Relaxed surfaces of Ta5GaSi3 (Pnma)

Miller indices refer to the conventional cell with roughly a = 6.6 Å, b = 12.8 Å, c = 6.8 Å. A slab's termination, or an adsorbate's site, needn't be the most stable one. Unless it was free, the lattice is the bulk crystal's, which may come from another functional.

A (011) slab (8 Ga, 24 Si and 40 Ta atoms), relaxed in r2SCAN:
72
Lattice="6.5778 0 0 0 14.501 0 0 0 25.9517" pbc="T T F"
Si 4.369 2.688 7.353
Ga 1.312 6.409 7.439
Si 5.498 9.938 7.353
Ga 1.977 13.659 7.439
Ta 6.399 4.25 7.858
Ta 3.468 11.501 7.858
Ta 5.465 6.887 8.564
Ta 4.402 14.137 8.564
Ta 3.268 4.699 8.715
Ta 0.021 11.95 8.715
Ta 2.423 1.731 8.755
Ta 0.866 8.982 8.755
Si 0.34 0.108 8.934
Si 2.949 7.358 8.934
Ta 5.498 2.199 9.641
Ta 4.368 9.45 9.641
Si 1.182 3.562 9.979
Si 2.106 10.812 9.979
Si 5.438 4.678 10.141
Si 4.429 11.929 10.141
Ta 1.06 6.08 10.338
Ta 2.229 13.331 10.338
Si 3.602 0.959 10.835
Si 6.265 8.209 10.835
Ta 4.258 6.612 11.178
Ta 5.609 13.862 11.178
Ta 1.13 1.277 11.381
Ta 2.159 8.527 11.381
Ta 3.31 3.68 11.542
Ta 6.556 10.931 11.542
Ga 5.296 1.803 12.374
Ga 4.571 9.054 12.374
Ta 0.106 4.177 12.505
Ta 3.183 11.428 12.505
Si 2.129 6.016 12.587
Si 1.16 13.267 12.587
Si 4.449 5.378 13.365
Ta 6.472 7.217 13.447
Si 5.418 12.629 13.365
Ta 3.395 14.468 13.447
Ga 2.007 2.341 13.578
Ga 1.282 9.591 13.578
Ta 0.021 0.464 14.41
Ta 3.268 7.714 14.41
Ta 4.419 2.867 14.571
Ta 5.448 10.117 14.571
Ta 2.32 4.783 14.774
Ta 0.969 12.033 14.774
Si 0.313 3.185 15.116
Si 2.976 10.436 15.116
Ta 5.518 5.314 15.614
Ta 4.349 12.565 15.614
Si 1.14 6.716 15.811
Si 2.149 13.967 15.811
Si 4.471 0.582 15.973
Si 5.395 7.833 15.973
Ta 2.21 1.945 16.31
Ta 1.079 9.195 16.31
Si 3.629 4.036 17.017
Si 6.238 11.287 17.017
Ta 5.712 2.412 17.197
Ta 3.31 6.695 17.236
Ta 4.155 9.663 17.197
Ta 6.557 13.946 17.236
Ta 1.113 4.508 17.388
Ta 2.176 11.758 17.388
Ta 0.179 7.144 18.094
Ta 3.11 14.395 18.094
Ga 5.266 4.985 18.513
Ga 4.601 12.236 18.513
Si 1.08 1.456 18.599
Si 2.209 8.707 18.599

A (010) slab (4 Ga, 12 Si and 20 Ta atoms), relaxed in r2SCAN:
36
Lattice="6.5778 0 0 0 6.7118 0 0 0 26.7713" pbc="T T F"
Si 5.426 3.368 7.491
Si 2.137 6.699 7.491
Ta 6.571 1.172 8.428
Ta 3.282 2.184 8.428
Ta 1.014 4.497 8.449
Ta 4.303 5.57 8.449
Si 2.983 4.139 10.101
Si 6.272 5.928 10.101
Ta 5.45 3.402 10.216
Ta 2.161 6.666 10.216
Ga 4.598 0.932 10.259
Ga 1.31 2.424 10.259
Ta 1.054 4.576 11.822
Ta 4.343 5.492 11.822
Ta 6.508 1.101 12.259
Ta 3.219 2.255 12.259
Si 5.449 3.555 12.909
Si 2.16 6.513 12.909
Si 4.418 0.199 13.862
Si 1.129 3.157 13.862
Ta 3.359 4.457 14.513
Ta 0.07 5.611 14.513
Ta 2.235 1.22 14.95
Ta 5.524 2.136 14.95
Ga 5.268 4.288 16.512
Ga 1.979 5.78 16.512
Ta 4.417 0.046 16.556
Ta 1.128 3.31 16.556
Si 0.306 0.784 16.67
Si 3.595 2.572 16.67
Ta 2.274 1.141 18.323
Ta 5.563 2.215 18.323
Ta 3.296 4.528 18.344
Ta 0.007 5.54 18.344
Si 4.44 0.012 19.281
Si 1.152 3.344 19.281

A (001) slab (8 Ga, 24 Si and 40 Ta atoms), relaxed in r2SCAN:
72
Lattice="6.5778 0 0 0 12.8542 0 0 0 28.1578" pbc="T T F"
Ta 5.509 9.641 7.529
Si 5.543 6.64 7.605
Si 5.543 12.642 7.605
Si 2.87 9.641 7.951
Ga 5.464 3.214 8.237
Ta 0.891 7.999 8.585
Ta 0.891 11.282 8.585
Ta 3.647 1.291 8.813
Ta 3.647 5.136 8.813
Ga 1.717 3.214 9.149
Ta 4.352 8.012 9.464
Ta 4.352 11.269 9.464
Ta 0.004 1.024 9.784
Ta 0.004 5.403 9.784
Si 6.262 9.641 10.07
Si 2.163 6.87 10.378
Si 2.163 12.412 10.378
Ta 2.166 9.641 10.605
Ta 4.376 3.214 10.771
Si 4.418 0.42 11.059
Si 4.418 6.007 11.059
Si 0.313 3.214 11.332
Ga 4.535 9.641 11.721
Ta 2.223 1.588 11.878
Ta 2.223 4.839 11.878
Ta 6.526 7.531 11.872
Ta 6.526 11.751 11.872
Ta 5.553 1.614 12.93
Ta 5.553 4.813 12.93
Ta 3.192 7.536 12.928
Ta 3.192 11.745 12.928
Ga 1.298 9.641 13.027
Si 3.568 3.214 13.382
Si 1.159 0.482 13.854
Si 1.159 5.945 13.854
Ta 1.105 3.214 14.028
Ta 5.473 9.641 14.13
Si 5.419 6.909 14.304
Si 5.419 12.372 14.304
Si 3.01 9.641 14.776
Ga 5.279 3.214 15.131
Ta 3.386 1.109 15.23
Ta 3.386 5.318 15.23
Ta 1.025 8.041 15.228
Ta 1.025 11.241 15.228
Ta 0.052 1.104 16.286
Ta 0.052 5.323 16.286
Ta 4.355 8.015 16.279
Ta 4.355 11.266 16.279
Ga 2.043 3.214 16.436
Si 6.264 9.641 16.826
Si 2.16 6.847 17.099
Si 2.16 12.434 17.099
Ta 2.202 9.641 17.387
Ta 4.412 3.214 17.553
Si 4.414 0.443 17.78
Si 4.414 5.984 17.78
Si 0.316 3.214 18.088
Ta 6.574 7.451 18.374
Ta 6.574 11.83 18.374
Ta 2.226 1.585 18.694
Ta 2.226 4.842 18.694
Ga 4.861 9.641 19.008
Ta 2.931 7.718 19.345
Ta 2.931 11.563 19.345
Ta 5.687 1.572 19.573
Ta 5.687 4.855 19.573
Ga 1.114 9.641 19.921
Si 3.708 3.214 20.207
Si 1.035 0.213 20.553
Ta 1.068 3.214 20.629
Si 1.035 6.215 20.553

A (121) slab (12 Ga, 36 Si and 60 Ta atoms), relaxed in r2SCAN:
108
Lattice="9.3977 0 0 -0.1895 15.922 0 0 0 25.8438" pbc="T T F"
Si 0.444 10.803 7.305
Si 5.792 5.872 7.575
Si 0.069 2.511 7.704
Ga 7.06 2.554 7.727
Si 1.505 6.05 7.761
Ta 2.063 12.707 7.75
Si 1.059 14.938 8.007
Ta 8.471 5.011 8.158
Ta 0.425 8.26 8.183
Ta 8.505 13.038 8.177
Si 6.044 14.43 8.22
Ta 8.372 0.117 8.35
Ta 2.776 10.166 8.468
Ta 7.672 10.151 8.607
Ga 3.818 1.776 8.673
Ta 2.035 3.776 8.749
Ga 5.208 9.249 8.705
Ta 3.78 6.784 9.095
Ta 5.312 4.02 9.302
Ta 7.021 7.281 9.284
Ta 5.343 12.03 9.319
Ta 3.531 14.889 9.366
Ta 1.383 1.119 9.603
Ta 6.126 1.035 9.716
Ta 0.579 10.89 10.018
Si 2.829 12.335 10.018
Ta 8.473 2.816 10.177
Ga 2.003 8.551 10.34
Ta 0.625 5.94 10.434
Si 7.777 12.088 10.385
Si 8.909 8.564 10.476
Ta 0.472 13.912 10.497
Si 7.501 5.121 10.568
Si 3.157 4.86 10.718
Ta 6.707 14.332 10.743
Si 8.627 0.334 10.826
Si 5.197 7.969 11.048
Si 1.279 3.347 11.212
Ta 6.86 9.882 11.347
Si 6.272 3.144 11.552
Ta 3.772 10.344 11.587
Ga 2.246 15.723 11.619
Si 4.714 15.713 11.594
Ta 3.757 2.297 11.678
Ta 5.301 5.438 11.905
Si 5.846 12.137 11.929
Si 1.477 11.955 12.112
Ta 3.69 13.386 12.132
Ta 3.038 7.145 12.24
Ta 7.606 7.22 12.19
Ta 6.914 1.024 12.648
Ta 0.687 9.418 12.84
Ga 8.446 14.812 12.781
Ta 8.552 4.136 12.884
Ta 0.656 1.408 12.96
Ta 8.331 12.049 13.004
Ga 0.573 6.654 13.063
Ta 2.294 4.52 13.196
Ta 5.98 14.322 13.604
Ta 5.328 8.081 13.712
Si 7.541 9.512 13.732
Ta 1.413 14.247 13.654
Ta 3.907 0.106 13.939
Si 3.173 9.329 13.915
Ta 5.452 3.248 14.166
Ga 6.773 5.743 14.225
Si 4.305 5.753 14.25
Si 2.936 2.401 14.292
Ta 5.247 11.122 14.256
Ta 2.158 11.584 14.497
Si 7.929 2.198 14.631
Si 3.821 13.498 14.796
Si 0.581 5.211 15.018
Si 6.051 0.684 15.126
Ta 2.311 7.135 15.101
Si 1.708 0.424 15.275
Ta 8.547 7.554 15.347
Si 0.11 12.902 15.367
Ta 8.394 15.527 15.409
Si 1.242 9.378 15.459
Ga 7.015 12.916 15.503
Ta 0.735 2.728 15.666
Si 6.189 9.131 15.826
Ta 8.44 10.577 15.826
Ta 3.082 4.509 16.128
Ta 7.825 4.425 16.241
Ta 3.897 1.524 16.542
Ta 5.488 6.577 16.478
Ta 3.675 9.437 16.524
Ta 1.998 14.186 16.56
Ta 5.239 14.683 16.749
Ta 7.173 1.768 17.095
Ga 3.811 12.218 17.139
Ga 5.391 3.768 17.17
Ta 1.347 11.316 17.237
Ta 6.243 11.3 17.376
Ta 0.836 5.428 17.494
Si 2.975 7.037 17.624
Ta 0.737 0.534 17.686
Ta 0.514 8.429 17.667
Ta 8.593 13.206 17.661
Si 7.959 6.529 17.837
Ga 2.148 2.99 18.117
Si 9.14 3.033 18.14
Ta 6.956 8.76 18.094
Si 7.514 15.416 18.082
Si 3.227 15.594 18.269
Si 8.574 10.663 18.539

A (101) slab (12 Ga, 36 Si and 60 Ta atoms), relaxed in r2SCAN:
108
Lattice="9.3977 0 0 0 12.8542 0 0 0 29.5316" pbc="T T F"
Si 8.845 9.641 7.557
Ga 2.29 9.641 8.218
Si 4.866 9.641 8.243
Ta 6.914 8.116 8.567
Ta 6.914 11.166 8.567
Si 7.952 0.617 8.934
Si 2.727 0.657 8.867
Si 2.727 5.77 8.867
Si 7.952 5.81 8.934
Ta 0.578 7.588 8.934
Ta 0.578 11.693 8.934
Ta 5.285 1.001 9.012
Ta 5.285 5.427 9.012
Ta 2.996 3.214 9.171
Ta 7.79 3.214 9.358
Ta 3.782 7.933 9.88
Ta 3.782 11.348 9.88
Ga 8.595 9.641 10.009
Ta 0.619 1.618 10.063
Ta 0.619 4.809 10.063
Ga 5.315 3.214 10.305
Si 6.043 7.034 10.789
Ta 6.114 9.641 10.754
Si 6.043 12.247 10.789
Ta 1.606 9.641 10.89
Si 1.694 6.839 11.098
Si 1.694 12.442 11.098
Ta 3.958 1.063 11.574
Ta 7.079 1.563 11.599
Ta 7.079 4.864 11.599
Ta 3.958 5.364 11.574
Ga 2.198 3.214 11.651
Ta 8.575 7.487 11.696
Ta 8.575 11.795 11.696
Si 9.081 3.214 11.786
Si 3.972 9.641 12.029
Si 5.402 3.214 12.723
Si 0.284 9.641 13.043
Ga 7.249 9.641 13.088
Ta 0.848 1.122 13.204
Ta 0.848 5.305 13.204
Ta 2.304 8.017 13.196
Ta 2.304 11.264 13.196
Ta 5.446 7.529 13.283
Ta 5.446 11.752 13.283
Si 7.723 0.514 13.803
Si 7.723 5.913 13.803
Ta 7.794 3.214 13.948
Ta 3.212 3.214 14.047
Si 3.35 0.492 14.101
Si 3.35 5.935 14.101
Ga 4.048 9.641 14.52
Ta 5.502 1.588 14.736
Ta 5.502 4.839 14.736
Ta 8.69 8.015 14.795
Ta 8.69 11.267 14.795
Ga 0.746 3.214 15.011
Si 1.444 6.919 15.431
Si 1.444 12.362 15.431
Ta 1.581 9.641 15.484
Ta 6.398 9.641 15.583
Si 6.468 6.941 15.729
Si 6.468 12.34 15.729
Ta 8.745 1.102 16.249
Ta 8.745 5.325 16.249
Ta 2.489 1.59 16.335
Ta 2.489 4.837 16.335
Ta 3.945 7.549 16.328
Ta 3.945 11.732 16.328
Ga 6.942 3.214 16.444
Si 4.509 3.214 16.489
Si 8.789 9.641 16.808
Si 0.822 3.214 17.503
Si 5.11 9.641 17.746
Ta 5.616 1.06 17.836
Ta 5.616 5.367 17.836
Ta 7.112 7.99 17.932
Ga 2.595 9.641 17.881
Ta 7.112 11.292 17.932
Ta 0.836 7.49 17.957
Ta 0.836 11.791 17.957
Si 3.1 0.412 18.434
Si 3.1 6.015 18.434
Ta 3.188 3.214 18.641
Si 8.149 0.607 18.743
Si 8.149 5.82 18.743
Ta 8.078 3.214 18.777
Ga 8.876 9.641 19.226
Ga 5.596 3.214 19.523
Ta 4.174 8.045 19.469
Ta 4.174 11.236 19.469
Ta 1.011 1.506 19.651
Ta 1.011 4.921 19.651
Ta 6.401 9.641 20.173
Ta 1.798 9.641 20.36
Ta 8.907 7.428 20.519
Ta 8.907 11.854 20.519
Ta 4.216 1.161 20.598
Ta 4.216 5.266 20.598
Si 6.24 7.044 20.597
Si 6.24 12.238 20.597
Si 2.066 7.085 20.665
Si 2.066 12.197 20.665
Ta 7.278 1.689 20.964
Ta 7.278 4.738 20.964
Ga 2.504 3.214 21.314
Si 9.325 3.214 21.288
Si 5.347 3.214 21.975

A (031) slab (12 Ga, 36 Si and 60 Ta atoms), relaxed in r2SCAN:
108
Lattice="6.5778 0 0 0 23.8886 0 0 0 25.4161" pbc="T T F"
Ga 1.274 7.04 7.563
Ta 0.923 10.062 7.588
Ga 2.015 18.984 7.563
Ta 2.366 22.007 7.588
Si 1.079 0.343 7.674
Si 2.21 12.287 7.674
Ta 4.359 10.828 8.087
Ta 5.507 22.772 8.087
Ta 5.509 8.028 8.316
Si 2.997 8.605 8.296
Ta 4.358 19.972 8.316
Si 0.292 20.55 8.296
Si 1.98 3.221 8.389
Si 1.309 15.165 8.389
Ta 0.091 5.042 8.972
Ta 3.198 16.986 8.972
Ta 3.255 0.924 9.093
Ta 0.034 12.868 9.093
Si 4.409 3.434 9.242
Si 5.458 15.379 9.242
Ta 3.226 5.973 9.45
Ta 0.063 17.918 9.45
Ta 6.56 1.865 9.595
Ta 3.306 13.809 9.595
Si 6.25 10.226 9.697
Si 3.617 22.171 9.697
Ta 2.186 10.766 9.955
Ta 1.103 22.71 9.955
Ta 1.071 8.123 10.205
Ta 2.218 20.067 10.205
Si 5.457 6.722 10.583
Ga 4.578 11.68 10.608
Si 4.41 18.667 10.583
Ga 5.289 23.625 10.608
Ta 4.289 8.923 10.704
Ta 5.578 20.868 10.704
Ta 2.269 3.569 11.006
Ta 1.02 15.513 11.006
Si 1.137 5.81 11.227
Si 2.152 17.755 11.227
Ga 1.949 0.852 11.366
Ga 1.34 12.797 11.366
Ta 5.475 4.412 11.526
Ta 4.391 16.357 11.526
Ta 4.369 1.797 11.847
Ta 5.497 13.741 11.847
Si 0.273 2.349 12.206
Si 2.141 9.183 12.203
Si 3.016 14.293 12.206
Si 1.147 21.127 12.203
Ta 3.341 6.611 12.393
Ta 6.508 10.658 12.408
Ta 6.525 18.555 12.393
Ta 3.359 22.602 12.408
Ta 0.07 7.573 13.008
Ta 3.237 11.621 13.023
Ta 3.219 19.517 13.008
Ta 0.052 23.565 13.023
Si 3.562 3.938 13.21
Si 4.436 9.048 13.213
Si 6.305 15.882 13.21
Si 5.43 20.992 13.213
Ta 1.08 4.49 13.569
Ta 2.208 16.434 13.569
Ta 2.186 1.875 13.89
Ta 1.103 13.819 13.89
Ga 5.238 5.435 14.05
Ga 4.629 17.379 14.05
Si 4.426 0.477 14.189
Si 5.441 12.421 14.189
Ta 5.558 2.718 14.41
Ta 4.309 14.662 14.41
Ta 2.289 9.308 14.712
Ta 1 21.252 14.712
Ga 2 6.551 14.809
Si 1.121 11.509 14.833
Ga 1.289 18.495 14.809
Si 2.168 23.453 14.833
Ta 5.507 10.108 15.211
Ta 4.36 22.052 15.211
Ta 4.391 7.465 15.461
Ta 5.475 19.41 15.461
Si 0.328 8.005 15.719
Si 2.961 19.949 15.719
Ta 3.271 4.422 15.821
Ta 0.018 16.367 15.821
Ta 6.515 0.314 15.966
Ta 3.352 12.258 15.966
Si 1.12 2.853 16.174
Si 2.169 14.797 16.174
Ta 6.544 5.363 16.323
Ta 3.322 17.307 16.323
Ta 3.38 1.245 16.444
Ta 6.487 13.19 16.444
Si 5.269 3.066 17.027
Si 4.597 15.011 17.027
Si 3.581 9.626 17.12
Ta 1.069 10.203 17.1
Si 6.286 21.57 17.12
Ta 2.22 22.148 17.1
Ta 2.219 7.404 17.329
Ta 1.07 19.348 17.329
Si 4.368 5.944 17.742
Si 5.498 17.889 17.742
Ta 5.654 8.169 17.828
Ta 4.212 20.113 17.828
Ga 5.303 11.192 17.853
Ga 4.563 23.136 17.853

A (100) slab (8 Ga, 24 Si and 40 Ta atoms), relaxed in r2SCAN:
72
Lattice="6.7118 0 0 0 12.8542 0 0 0 27.9076" pbc="T T F"
Si 0.575 9.641 7.55
Ta 5.422 7.706 7.884
Ta 5.422 11.576 7.884
Ga 2.248 3.214 8.425
Ta 3.187 9.641 8.426
Si 3.073 6.986 8.462
Si 3.073 12.295 8.462
Ta 4.432 1.549 8.614
Ta 4.432 4.878 8.614
Si 6.62 0.575 9.234
Si 6.62 5.852 9.234
Ta 6.495 3.214 9.482
Ga 5.612 9.641 9.55
Ta 1.127 8.05 9.682
Ta 1.127 11.231 9.682
Si 3.867 3.214 10.366
Ta 2.197 1.05 10.599
Ta 2.197 5.377 10.599
Ta 4.494 7.488 10.739
Ta 4.494 11.794 10.739
Si 2.728 9.641 10.926
Ta 5.498 1.594 11.652
Ta 5.498 4.833 11.652
Ga 0.998 3.214 11.839
Si 0.19 6.901 11.799
Ta 0.106 9.641 11.849
Si 0.19 12.38 11.799
Ga 4.39 9.641 12.672
Si 3.567 0.496 12.814
Ta 3.4 3.214 12.84
Si 3.567 5.931 12.814
Ta 2.167 8.011 12.906
Ta 2.167 11.27 12.906
Si 6.004 3.214 13.597
Ta 1.111 1.107 13.843
Ta 1.111 5.321 13.843
Ta 5.601 7.534 14.065
Ta 5.601 11.748 14.065
Si 0.708 9.641 14.31
Ta 4.545 1.584 15.001
Ta 4.545 4.843 15.001
Si 3.145 6.923 15.094
Ta 3.311 9.641 15.067
Si 3.145 12.358 15.094
Ga 2.321 3.214 15.236
Si 6.522 0.474 16.108
Ta 6.605 3.214 16.059
Si 6.522 5.953 16.108
Ga 5.714 9.641 16.068
Ta 1.214 8.021 16.255
Ta 1.214 11.26 16.255
Si 3.984 3.214 16.982
Ta 2.218 1.061 17.169
Ta 2.218 5.366 17.169
Ta 4.515 7.477 17.309
Ta 4.515 11.804 17.309
Si 2.845 9.641 17.542
Ta 5.585 1.623 18.226
Ta 5.585 4.804 18.226
Ga 1.1 3.214 18.358
Ta 0.217 9.641 18.425
Si 0.092 7.002 18.674
Si 0.092 12.279 18.674
Ta 2.28 7.976 19.293
Ta 2.28 11.305 19.293
Si 3.639 0.559 19.445
Si 3.639 5.868 19.445
Ta 3.525 3.214 19.482
Ga 4.464 9.641 19.482
Ta 1.29 1.279 20.023
Ta 1.29 5.149 20.023
Si 6.136 3.214 20.357

A (111) slab (12 Ga, 36 Si and 60 Ta atoms), relaxed in r2SCAN:
108
Lattice="9.3977 0 0 4.6041 13.6858 0 0 0 27.7657" pbc="T T F"
Si 4.347 4.909 7.565
Ga 6.68 5.149 7.627
Ta 11.465 13.341 7.562
Ga 3.827 11.347 7.834
Si 10.685 8.649 7.994
Ta 0.429 0.03 8.078
Ta 8.417 9.789 8.092
Si 6.242 8.399 8.226
Ta 2.36 6.367 8.267
Si 10.015 4.585 8.512
Si 2.777 1.58 8.565
Ta 8.571 6.891 8.569
Si 7.878 1.652 8.711
Ta 5.336 2.462 8.681
Ta 10.824 11.163 8.979
Ta 8.485 12.952 8.956
Ta 6.172 11.175 9.081
Ta 3.771 8.926 9.324
Ta 3.01 4.038 9.644
Ta 7.798 4.108 9.839
Si 6.054 0.101 9.88
Ta 5.485 6.355 9.908
Ta 10.013 2.288 9.952
Si 1.691 0.001 10.249
Si 8.654 10.782 10.327
Ta 13.144 12.918 10.519
Si 2.95 6.692 10.61
Ta 10.048 8.359 10.656
Ta 6.918 8.882 10.733
Ga 5.335 3.822 10.845
Si 7.958 6.606 11.008
Ta 10.133 5.343 11.065
Ta 3.937 1.283 11.213
Ga 11.841 10.448 11.229
Si 4.897 10.452 11.183
Ta 7.08 1.746 11.463
Ta 6.911 11.913 11.868
Ga 2.169 3.244 12.036
Si 9.09 3.24 12.127
Ta 10.059 12.381 12.09
Ta 3.876 8.317 12.295
Si 6.05 7.093 12.476
Ta 7.1 4.813 12.644
Ga 8.643 9.914 12.588
Ta 3.921 5.299 12.743
Si 11.059 6.965 12.733
Ta 0.846 0.785 12.783
Si 5.39 2.895 13.045
Si 12.331 13.672 13.121
Ta 3.889 11.376 13.393
Si 7.956 13.572 13.415
Ta 6.188 9.618 13.482
Ta 8.554 7.333 13.604
Ta 10.993 9.59 13.577
Ta 7.802 2.483 14.189
Ta 10.242 4.74 14.162
Ta 3.21 2.455 14.284
Ta 5.508 0.698 14.372
Si 6.046 12.187 14.351
Si 11.068 12.087 14.645
Si 4.008 9.178 14.72
Si 7.736 5.108 15.033
Ta 5.477 6.774 15.022
Ta 8.552 11.288 14.982
Ta 11.695 7.261 15.122
Ga 0.755 2.159 15.178
Si 3.348 4.98 15.29
Ta 5.522 3.756 15.471
Si 9.705 8.833 15.638
Ga 7.229 8.829 15.73
Ta 13.34 13.378 15.676
Ta 2.486 0.16 15.898
Ta 11.715 10.328 16.303
Ga 6.954 1.625 16.537
Si 4.5 1.621 16.582
Ta 5.461 10.791 16.553
Ta 8.662 6.73 16.701
Si 10.837 5.468 16.758
Ga 4.063 8.251 16.92
Ta 2.48 3.191 17.033
Ta 8.747 3.714 17.11
Si 6.447 5.381 17.155
Ta 10.255 12.841 17.246
Si 0.744 1.292 17.438
Si 7.707 12.073 17.517
Ta 8.782 9.785 17.813
Ta 3.912 5.718 17.858
Ta 10.997 7.965 17.927
Si 12.742 11.972 17.886
Ta 6.388 8.035 18.122
Ta 5.627 3.147 18.442
Ta 3.226 0.898 18.685
Ta 7.972 0.91 18.786
Ta 5.517 12.807 18.81
Ta 4.062 9.612 19.085
Si 10.917 10.421 19.054
Ta 10.224 5.182 19.197
Si 6.621 10.493 19.201
Si 8.78 7.488 19.254
Si 3.155 3.674 19.54
Ta 7.037 5.706 19.499
Ta 0.98 2.284 19.674
Ta 8.969 12.043 19.688
Si 8.11 3.424 19.771
Ga 5.57 0.726 19.932
Ga 2.718 6.924 20.138
Si 5.051 7.164 20.201
Ta 11.934 12.418 20.204

A (021) slab (12 Ga, 36 Si and 60 Ta atoms), relaxed in r2SCAN:
108
Lattice="6.5778 0 0 0 18.5856 0 0 0 30.2612" pbc="T T F"
Ga 2.035 1.474 7.35
Ta 2.4 4.395 7.992
Ta 4.414 2.233 8.348
Si 0.328 2.859 8.384
Si 5.525 16.441 8.429
Ta 3.458 18.064 8.419
Si 1.121 6.563 8.505
Ta 5.544 5.064 8.648
Ta 0.048 0.184 9.09
Ga 1.283 13.041 9.64
Si 2.005 9.239 9.769
Ta 3.284 6.85 10.024
Si 3.644 4.139 10.082
Ta 0.894 15.897 10.06
Ta 2.24 1.962 10.181
Ta 1.129 4.613 10.445
Si 4.441 0.548 10.456
Ta 5.491 13.849 10.505
Ta 6.57 7.68 10.66
Si 4.419 9.263 10.653
Ta 0.092 10.876 10.709
Ta 4.362 16.615 10.745
Si 2.12 18.035 10.652
Ta 5.623 2.703 10.827
Si 2.972 14.367 10.753
Ga 5.318 5.393 11.275
Ta 3.22 11.68 11.34
Ta 6.565 0.028 12.091
Ga 1.959 6.318 12.206
Si 1.176 2.6 12.327
Si 6.263 15.814 12.274
Ta 2.271 9.053 12.393
Ta 1.061 13.648 12.48
Si 5.446 12.223 12.605
Ta 2.167 16.285 12.69
Ta 3.213 0.844 12.846
Ta 3.372 4.012 12.807
Ta 4.374 7.164 12.875
Ta 5.469 9.777 13.093
Si 1.138 11.198 13.074
Ta 4.281 14.37 13.114
Si 5.467 2.234 13.289
Si 0.288 7.625 13.31
Ga 4.564 17.083 13.482
Ta 0.081 4.787 13.59
Ta 3.343 11.77 14.37
Ga 1.314 18.01 14.434
Si 3.549 9.019 14.646
Si 2.137 14.304 14.649
Ta 1.072 2.164 14.779
Ta 2.223 6.803 14.838
Si 4.424 5.351 14.931
Ta 1.091 9.461 15.103
Ta 6.498 15.717 15.097
Ta 5.487 0.234 15.159
Ta 0.08 12.564 15.164
Si 2.154 4.345 15.33
Ta 4.355 2.893 15.423
Ta 5.506 7.531 15.482
Si 3.029 0.676 15.615
Si 4.441 13.977 15.612
Ga 5.264 10.271 15.827
Ta 3.235 16.511 15.891
Ta 6.496 4.909 16.671
Ga 2.014 11.198 16.779
Si 6.29 2.071 16.951
Si 1.111 7.461 16.972
Ta 2.297 13.911 17.147
Si 5.44 17.083 17.187
Ta 1.109 18.504 17.168
Ta 2.204 2.531 17.386
Ta 3.365 8.852 17.416
Ta 3.205 5.683 17.454
Ta 4.411 11.996 17.571
Si 1.131 16.058 17.656
Ta 5.517 14.633 17.781
Ta 4.307 0.642 17.868
Si 5.402 7.096 17.935
Si 0.315 12.466 17.987
Ga 4.619 3.377 18.055
Ta 0.013 9.667 18.17
Ta 3.358 16.601 18.921
Ga 1.26 4.302 18.987
Ta 0.955 6.992 19.434
Ta 2.216 11.666 19.516
Si 3.606 13.914 19.509
Si 2.159 0.432 19.608
Ta 0.008 2.015 19.601
Si 4.457 10.246 19.609
Ta 6.486 17.405 19.552
Ta 5.449 5.083 19.816
Si 2.136 9.148 19.806
Ta 1.087 14.432 19.756
Ta 4.338 7.733 20.08
Ta 3.294 2.846 20.237
Si 2.934 5.556 20.179
Ta 5.684 12.384 20.201
Si 4.573 0.456 20.492
Ga 5.295 15.239 20.621
Ta 6.529 9.511 21.171
Ta 1.034 4.632 21.614
Si 5.457 3.133 21.756
Ta 3.12 10.217 21.842
Si 1.052 11.84 21.832
Si 6.25 6.837 21.877
Ta 2.164 7.462 21.914
Ta 4.178 5.3 22.27
Ga 4.543 8.222 22.911
